Relaxed structures from a DFT study of randomly placed Al vacancies in Mo3Al (Pm-3n); 12.0 per 100 lattice sites, or 48% of the Al sites

They can include metastable forms, forms that only their symmetry keeps from distorting, and reference structures, such as a clean host or a free molecule. Many lattices were held, and may come from another functional. Learned potentials proposed many of the starting structures, and made any amorphous part.

A periodic cell (25 Al and 144 Mo atoms), relaxed in PBEsol with the lattice free:
169
Lattice="0.0427 -9.7131 -9.7195 0.0951 -9.5753 9.581 -14.4533 0.1027 -0.0393" pbc="T T T"
Mo -1.124 -9.608 -7.511
Al -11.934 -11.993 -7.364
Mo -10.8 -9.52 -7.43
Mo -8.358 -9.491 -7.435
Al -2.371 -12.052 -7.32
Mo -5.989 -9.791 -7.343
Mo -13.209 -9.563 -7.25
Mo -3.527 -9.579 -7.341
Mo -9.501 -12.014 -6.17
Mo -9.531 -7.181 -6.171
Mo -4.616 -7.214 -6.152
Mo -4.818 -12.118 -6.133
Mo 0.059 -12.044 -6.083
Mo -0.057 -7.401 -6.067
Mo -12.052 -8.362 -5.088
Mo -7.114 -13.244 -4.97
Mo -7.169 -10.83 -4.979
Al -9.608 -9.593 -4.98
Mo -2.265 -8.456 -4.972
Mo -7.145 -8.397 -4.991
Mo -7.16 -6.006 -4.969
Mo -2.264 -6.024 -4.968
Al -9.573 -14.425 -4.896
Mo -2.442 -13.311 -4.882
Mo -12.042 -13.241 -4.927
Mo -2.277 -10.913 -4.878
Mo -12.055 -10.764 -4.936
Al -4.71 -9.667 -4.899
Mo -12.016 -5.975 -4.752
Mo -14.322 -7.024 -3.766
Mo -0.046 -12.278 -3.721
Mo -4.668 -12.103 -3.711
Mo -9.598 -12.001 -3.724
Mo -9.633 -7.187 -3.706
Mo -4.732 -7.211 -3.717
Mo -13.229 -14.444 -2.572
Mo -5.925 -14.417 -2.583
Mo -1.135 -9.764 -2.561
Mo -13.214 -9.512 -2.615
Mo -13.189 -4.534 -2.564
Mo -3.494 -14.39 -2.517
Al -12.042 -11.98 -2.494
Al -7.142 -12.017 -2.543
Mo -8.375 -9.609 -2.531
Mo -5.934 -9.595 -2.477
Mo -10.82 -9.533 -2.521
Al -2.292 -7.264 -2.518
Al -7.189 -7.154 -2.501
Mo -10.816 -4.81 -2.485
Mo -3.539 -4.802 -2.468
Mo -1.103 -4.791 -2.531
Mo -8.367 -4.71 -2.467
Mo -5.972 -4.718 -2.472
Mo -1.124 -14.691 -2.355
Mo -8.374 -14.46 -2.437
Mo -10.788 -14.443 -2.436
Mo -3.525 -9.694 -2.429
Mo -4.621 -16.819 -1.364
Mo -9.543 -17.055 -1.277
Mo 0.065 -16.948 -1.277
Mo -9.594 -12.078 -1.297
Mo -0.011 -12.139 -1.275
Mo -4.699 -11.963 -1.302
Mo -4.739 -7.262 -1.273
Mo -9.639 -7.162 -1.3
Mo -14.309 -7.129 -1.331
Mo -4.825 -2.378 -1.273
Mo -9.653 -2.32 -1.276
Mo -14.358 -2.225 -1.278
Mo -2.253 -18.017 -0.254
Mo -2.267 -13.282 -0.243
Mo -11.983 -8.363 -0.15
Mo -7.122 -18.054 -0.125
Mo -12.151 -18.015 -0.076
Mo -11.858 -15.627 -0.071
Mo -7.166 -15.633 -0.073
Al -4.755 -14.386 -0.133
Mo -7.221 -13.231 -0.105
Mo -7.083 -10.791 -0.099
Al 0.057 -9.688 -0.078
Al -9.546 -9.623 -0.095
Mo -2.384 -8.477 -0.086
Mo -7.116 -8.387 -0.051
Mo -11.991 -5.952 -0.119
Mo -2.335 -6.02 -0.058
Al -14.393 -4.676 -0.077
Mo -11.988 -3.474 -0.094
Mo -7.248 -1.163 -0.133
Mo -11.892 -1.085 -0.073
Mo -12.158 -13.238 -0.038
Mo -2.374 -10.877 0.036
Mo -11.995 -10.833 -0.04
Mo -7.186 -6 -0.005
Al -4.763 -4.816 -0.013
Al -9.586 -4.718 -0.048
Mo -2.366 -3.579 -0.034
Mo -7.169 -3.54 -0.021
Mo -2.326 -1.119 -0.05
Mo -2.316 -15.662 0.12
Mo -4.853 -16.82 1.098
Mo -9.645 -16.671 1.079
Mo -14.24 -16.587 1.06
Mo -14.306 -12.051 1.093
Mo -9.646 -12.066 1.114
Mo -4.732 -11.962 1.094
Mo -9.509 -7.163 1.15
Mo -14.419 -2.208 1.135
Mo -4.811 -7.245 1.151
Mo 0.048 -7.248 1.161
Mo -4.824 -2.361 1.173
Mo -9.518 -2.235 1.152
Mo -8.335 -14.418 2.238
Mo -1.069 -14.443 2.194
Mo -10.781 -14.307 2.248
Mo -5.917 -14.435 2.297
Mo -3.458 -14.241 2.28
Al -7.144 -11.979 2.34
Mo -10.804 -9.665 2.339
Mo -3.546 -9.659 2.267
Mo -8.352 -9.514 2.334
Al -11.958 -7.194 2.314
Mo -13.206 -9.662 2.428
Mo -1.144 -9.702 2.367
Mo -5.95 -9.534 2.366
Al -2.369 -7.233 2.363
Mo -5.994 -4.829 2.431
Mo -1.151 -4.796 2.436
Mo -13.223 -4.727 2.409
Mo -10.796 -4.715 2.351
Mo -8.35 -4.67 2.37
Mo -13.168 -14.538 2.478
Mo -3.591 -4.806 2.459
Mo 0.019 -12.184 3.541
Mo -9.591 -11.952 3.501
Mo -4.629 -11.9 3.498
Mo -9.526 -7.129 3.549
Mo 0.053 -7.356 3.602
Mo -4.796 -7.261 3.559
Mo -12.003 -13.155 4.53
Al -9.516 -14.354 4.666
Al -4.642 -14.34 4.699
Mo -2.229 -13.16 4.671
Mo -2.204 -10.763 4.666
Mo -7.126 -8.334 4.697
Mo -7.161 -5.933 4.74
Mo -7.096 -13.142 4.776
Mo -7.092 -10.733 4.767
Al -9.558 -9.54 4.768
Mo -12.041 -8.391 4.762
Mo -2.54 -8.375 4.783
Mo -2.161 -5.995 4.848
Mo -12.067 -5.923 4.777
Mo -11.979 -10.782 4.893
Mo -9.517 -11.967 5.947
Mo -4.736 -11.86 5.901
Mo -14.337 -11.785 5.859
Mo -4.664 -6.905 5.943
Mo -0.005 -7.234 6.002
Mo -9.588 -7.134 6.004
Al -2.3 -11.932 7.119
Mo -5.906 -9.559 7.05
Mo -1.107 -9.516 7.138
Mo -3.497 -9.439 7.093
Mo -10.769 -9.573 7.196
Mo -8.322 -9.605 7.186
Mo -13.186 -9.542 7.15
Al -7.125 -7.152 7.172
Al -12.009 -7.142 7.198
Al -4.716 -9.533 9.523

A periodic cell (25 Al and 144 Mo atoms), relaxed in PBEsol with the lattice free:
169
Lattice="4.8144 -9.6435 4.7881 14.4662 4.8206 -0.0258 -0.0357 4.8504 14.4572" pbc="T T T"
Mo 14.454 2.606 1.129
Mo 9.73 2.424 1.241
Mo 1.207 0.047 2.349
Mo 6 0.019 2.282
Mo 15.652 0.014 2.297
Mo 13.243 0.124 2.27
Mo 13.252 4.827 2.339
Al 2.387 -2.377 2.403
Al 7.234 -2.41 2.376
Al 7.261 2.455 2.448
Mo 3.648 0.041 2.515
Mo 8.438 0.023 2.508
Mo 10.845 0.069 2.461
Mo 14.39 2.435 3.527
Mo 9.639 -2.41 3.625
Mo 14.453 -2.4 3.59
Mo 4.827 -2.327 3.612
Mo 4.799 2.377 3.641
Mo 9.685 2.554 3.629
Mo 12.002 1.223 4.695
Mo 11.996 3.652 4.723
Mo 7.186 -8.458 4.789
Mo 7.287 -6.021 4.772
Mo 12.002 -5.996 4.796
Al 4.847 -4.798 4.762
Al 14.453 -4.804 4.821
Mo 2.405 -3.592 4.808
Mo 7.272 -3.608 4.827
Mo 16.926 -3.613 4.831
Mo 7.283 -1.211 4.844
Mo 11.978 -1.179 4.846
Mo 16.87 -1.202 4.823
Mo 2.442 -1.142 4.824
Al 14.426 0.019 4.766
Mo 7.051 1.179 4.849
Al 14.456 4.856 4.77
Mo 11.991 -3.603 4.885
Mo 2.433 1.247 4.915
Mo 7.322 3.576 4.936
Mo 4.769 -7.248 6.003
Mo 9.641 -7.189 5.972
Mo 9.551 -2.451 6.003
Mo 14.527 -2.378 6.026
Mo 4.881 -2.298 6.01
Mo 9.498 2.182 5.977
Mo 14.458 2.434 5.981
Mo 4.935 2.373 6.079
Mo 10.755 4.82 6.96
Mo 8.388 -0.086 7.145
Mo 10.82 -0.041 7.104
Al 11.998 2.406 7.134
Al 7.187 -7.164 7.248
Mo 3.587 -4.837 7.192
Mo 8.439 -4.775 7.174
Mo 10.847 -4.783 7.176
Mo 6.033 -4.709 7.215
Mo 15.669 -4.715 7.242
Mo 13.22 -0.055 7.24
Mo 15.643 0.009 7.248
Mo 1.189 0.059 7.242
Mo 3.587 0.094 7.197
Mo 13.175 4.872 7.186
Mo 13.253 -4.747 7.269
Al 2.428 -2.377 7.264
Mo 5.992 -0.013 7.309
Mo 8.397 4.7 7.37
Mo 4.748 -7.179 8.416
Mo 9.811 -2.423 8.376
Mo 14.359 -2.436 8.387
Mo 4.854 -2.31 8.445
Mo 14.428 2.377 8.402
Mo 9.569 2.461 8.368
Mo 4.613 2.557 8.42
Mo 14.567 7.26 8.383
Mo 7.193 1.273 9.359
Mo 11.995 6.065 9.421
Mo 7.262 -3.569 9.486
Mo 16.786 -1.193 9.463
Al 9.684 -4.853 9.62
Al 4.774 -4.745 9.613
Mo 12.12 -3.633 9.606
Mo 16.815 -3.588 9.597
Mo 12.091 -1.212 9.584
Mo 7.197 -1.141 9.622
Al 9.655 0.037 9.559
Mo 2.422 1.195 9.583
Mo 12.091 1.21 9.58
Mo 2.377 3.614 9.604
Mo 11.902 3.665 9.559
Al 14.433 4.776 9.626
Mo 7.197 -5.983 9.725
Mo 2.537 -1.183 9.736
Mo 16.803 1.22 9.688
Mo 7.036 3.622 9.808
Mo 9.583 -2.407 10.793
Mo 14.49 -2.384 10.802
Mo 5.019 -2.316 10.846
Mo 4.806 2.258 10.776
Mo 14.506 2.304 10.801
Mo 9.526 2.485 10.794
Mo 14.359 7.227 10.832
Mo 4.633 -7.184 10.854
Mo 6.026 0.155 11.849
Mo 3.626 4.788 11.849
Mo 13.283 0.002 11.93
Mo 10.815 4.902 11.941
Mo 6.012 -4.801 12.014
Mo 8.401 -4.731 12.048
Al 12.018 -2.45 12.009
Mo 15.689 -0.213 11.969
Mo 8.392 -0.03 11.961
Mo 10.817 0.007 12.01
Mo 18.037 0.161 12.002
Al 2.369 2.373 12.012
Al 12.02 2.453 11.99
Mo 15.682 4.74 12.033
Mo 8.398 4.776 12.005
Mo 13.246 4.885 12.045
Mo 10.815 -4.895 12.1
Mo 3.657 -0.01 12.19
Mo 5.973 4.777 12.185
Mo 9.558 -2.461 13.21
Mo 14.447 -2.514 13.21
Mo 4.687 -2.354 13.203
Mo 4.845 2.444 13.22
Mo 9.548 2.425 13.187
Mo 14.512 2.458 13.201
Mo 14.416 7.102 13.229
Mo 9.679 7.272 13.242
Mo 7.237 -3.595 14.337
Mo 7.088 -1.185 14.294
Mo 12.022 -1.217 14.43
Al 9.554 -0.023 14.445
Al 14.43 -0.005 14.385
Mo 7.133 1.221 14.353
Mo 12.004 1.221 14.418
Mo 16.843 1.217 14.375
Mo 7.182 3.634 14.407
Mo 16.856 3.644 14.388
Mo 2.562 3.67 14.412
Mo 12.088 3.674 14.403
Mo 12.06 6.074 14.389
Al 4.801 -4.777 14.486
Mo 12.064 -3.674 14.45
Mo 16.859 -1.239 14.522
Mo 2.335 1.229 14.452
Al 9.629 4.85 14.453
Mo 7.184 6.038 14.495
Mo 12.049 8.464 14.455
Mo 9.621 -2.465 15.615
Mo 14.472 -2.451 15.616
Mo 4.774 -2.329 15.609
Mo 4.781 2.377 15.611
Mo 9.613 2.431 15.632
Mo 14.424 2.482 15.59
Al 7.207 -2.407 16.772
Mo 3.58 0.038 16.803
Mo 5.972 0.02 16.751
Mo 13.224 0.03 16.839
Mo 15.661 -0.032 16.83
Al 16.843 2.401 16.836
Mo 6.014 -4.831 16.932
Al 12.049 -2.427 16.858
Mo 18.053 -0.074 16.919
Mo 8.404 0.01 16.897
Mo 10.801 0.011 16.898
Al 12.018 2.484 16.866
Mo 4.81 -2.446 18.07
Mo 9.604 -2.44 18.083

A periodic cell (25 Al and 144 Mo atoms), relaxed in PBEsol with the lattice free:
169
Lattice="-0.0884 -9.6242 -9.6304 0.0058 -9.6799 9.6861 -14.4594 -4.8877 -0.0565" pbc="T T T"
Mo -9.742 -11.968 -8.496
Mo -4.871 -12.165 -8.447
Mo -10.906 -14.488 -7.363
Mo -8.517 -14.503 -7.345
Al -12.158 -12.075 -7.255
Mo -13.363 -14.52 -7.188
Al -7.28 -12.088 -7.199
Mo -3.654 -9.819 -7.224
Mo -6.087 -9.677 -7.226
Mo -1.285 -9.528 -7.22
Mo -4.777 -12.2 -6.033
Mo -9.72 -12.053 -6.032
Mo -0.089 -12.049 -5.974
Mo -0.126 -7.272 -6.012
Al -9.696 -14.504 -4.887
Mo -2.377 -13.301 -4.852
Mo -2.382 -10.862 -4.901
Al -14.478 -9.724 -4.901
Mo -12.011 -18.156 -4.803
Mo -12.166 -15.702 -4.841
Mo -7.253 -15.705 -4.83
Mo -12.154 -13.323 -4.847
Mo -7.202 -13.31 -4.783
Mo -12 -10.872 -4.834
Mo -7.34 -10.898 -4.754
Al -4.868 -9.749 -4.82
Mo -7.279 -8.462 -4.781
Mo -2.447 -8.444 -4.76
Mo -2.468 -6.07 -4.825
Mo -14.463 -16.928 -3.672
Mo -9.673 -16.97 -3.629
Mo -5.055 -16.831 -3.591
Mo -4.884 -12.178 -3.637
Mo -9.596 -12.045 -3.639
Mo -9.593 -7.397 -3.615
Mo -5.041 -7.289 -3.59
Mo -0.082 -7.262 -3.589
Mo -1.26 -14.483 -2.573
Mo -13.281 -9.683 -2.455
Mo -1.215 -9.613 -2.511
Al -12.036 -7.264 -2.483
Mo -10.928 -19.352 -2.419
Al -12.046 -16.905 -2.372
Mo -8.435 -14.656 -2.429
Mo -13.314 -14.524 -2.373
Mo -10.847 -14.49 -2.42
Mo -3.693 -14.53 -2.43
Mo -6.086 -14.375 -2.396
Al -12.059 -12.096 -2.427
Al -2.458 -12.056 -2.445
Mo -6.091 -9.865 -2.415
Mo -10.828 -9.684 -2.438
Mo -3.64 -9.622 -2.419
Mo -6.045 -4.866 -2.391
Mo -3.653 -4.872 -2.354
Mo -1.262 -4.9 -2.386
Mo -13.371 -19.287 -2.261
Mo -8.564 -19.298 -2.3
Mo -8.439 -9.558 -2.332
Mo -9.608 -16.954 -1.189
Mo -4.925 -16.878 -1.164
Mo -14.49 -16.823 -1.225
Mo -4.851 -12.16 -1.206
Mo -9.566 -12.063 -1.214
Mo -4.708 -7.258 -1.219
Mo -0.062 -7.257 -1.181
Mo -14.46 -7.228 -1.233
Mo -9.594 -7.018 -1.228
Mo -0.188 -16.697 -1.129
Mo -2.639 -15.708 -0.172
Mo -7.207 -13.306 -0.056
Mo -7.256 -8.457 -0.097
Mo -2.346 -8.477 -0.069
Mo -12.111 -6.038 -0.053
Mo -7.051 -6.049 -0.096
Mo -12.155 -22.987 -0.001
Mo -12.217 -20.54 0.017
Al -4.919 -19.36 0.046
Mo -11.963 -18.159 0.047
Mo -7.366 -18.129 0.01
Mo -7.191 -15.72 -0.002
Al -9.662 -14.517 0.028
Mo -2.283 -13.353 -0.026
Mo -12.139 -13.331 -0.025
Mo -12.001 -10.88 -0.008
Mo -7.293 -10.885 -0.014
Mo -2.37 -10.895 -0.008
Al -14.466 -9.682 -0.014
Al -4.82 -9.72 -0.005
Mo -12.001 -8.489 -0.043
Mo -7.316 -3.68 -0.02
Mo -2.357 -1.191 0.035
Mo -7.381 -20.54 0.063
Mo -12.118 -15.739 0.069
Mo -2.454 -6.068 0.059
Mo -2.495 -3.626 0.052
Mo -2.498 -18.064 0.155
Mo -9.62 -7.38 1.132
Mo -14.405 -17.089 1.151
Mo -9.73 -16.975 1.25
Mo -0.12 -17.039 1.241
Mo -4.839 -16.906 1.231
Mo -4.812 -12.203 1.175
Mo -9.693 -12.062 1.18
Mo -4.786 -7.257 1.163
Mo -0.109 -7.264 1.236
Mo -0.056 -2.312 1.213
Mo -13.301 -14.608 2.328
Mo -1.243 -14.644 2.344
Mo -13.303 -19.328 2.355
Mo -10.879 -19.296 2.39
Mo -3.64 -14.589 2.373
Mo -6.032 -14.531 2.372
Al -12.163 -12.134 2.404
Al -7.265 -12.118 2.396
Al -2.383 -12.124 2.418
Mo -13.316 -9.687 2.434
Mo -10.844 -9.718 2.402
Mo -8.491 -9.7 2.397
Mo -6.045 -9.709 2.391
Mo -3.606 -9.653 2.42
Mo -1.233 -9.609 2.357
Al -12.053 -7.296 2.364
Al -7.206 -7.297 2.37
Mo -3.617 -5.013 2.381
Mo -5.972 -4.88 2.414
Al -7.267 -16.932 2.457
Mo -10.893 -14.546 2.462
Mo -8.491 -14.511 2.479
Mo -1.255 -4.659 2.453
Mo -8.532 -19.34 2.585
Mo -14.408 -16.963 3.557
Mo -9.714 -12.126 3.645
Mo -4.841 -12.102 3.613
Mo -9.633 -7.327 3.584
Mo -4.796 -7.261 3.625
Mo -0.193 -7.102 3.649
Mo -4.771 -16.981 3.662
Mo -9.719 -16.835 3.655
Mo -12.028 -18.149 4.754
Mo -12.064 -15.743 4.774
Al -4.889 -14.533 4.843
Mo -12.063 -13.299 4.818
Mo -7.335 -13.334 4.834
Mo -2.442 -13.323 4.848
Mo -12.296 -10.853 4.824
Mo -7.324 -10.885 4.826
Mo -2.435 -10.864 4.846
Al -4.884 -9.667 4.84
Al -0.019 -9.614 4.848
Mo -2.458 -8.418 4.792
Mo -7.339 -15.74 4.904
Mo -7.324 -8.485 4.882
Mo -2.625 -6.047 4.902
Mo -9.717 -11.998 6.013
Mo -4.845 -12.096 6.052
Mo -0.022 -12.067 6.063
Mo -0.121 -7.215 6.095
Mo -10.843 -14.503 7.011
Mo -8.446 -14.57 7.241
Al -12.14 -12.109 7.23
Al -7.271 -12.102 7.248
Mo -13.305 -14.534 7.302
Al -2.422 -12.078 7.291
Mo -6.078 -9.642 7.264
Mo -3.622 -9.604 7.262
Mo -1.254 -9.54 7.335
Mo -9.694 -12.255 8.466
Mo -4.859 -12.17 8.488
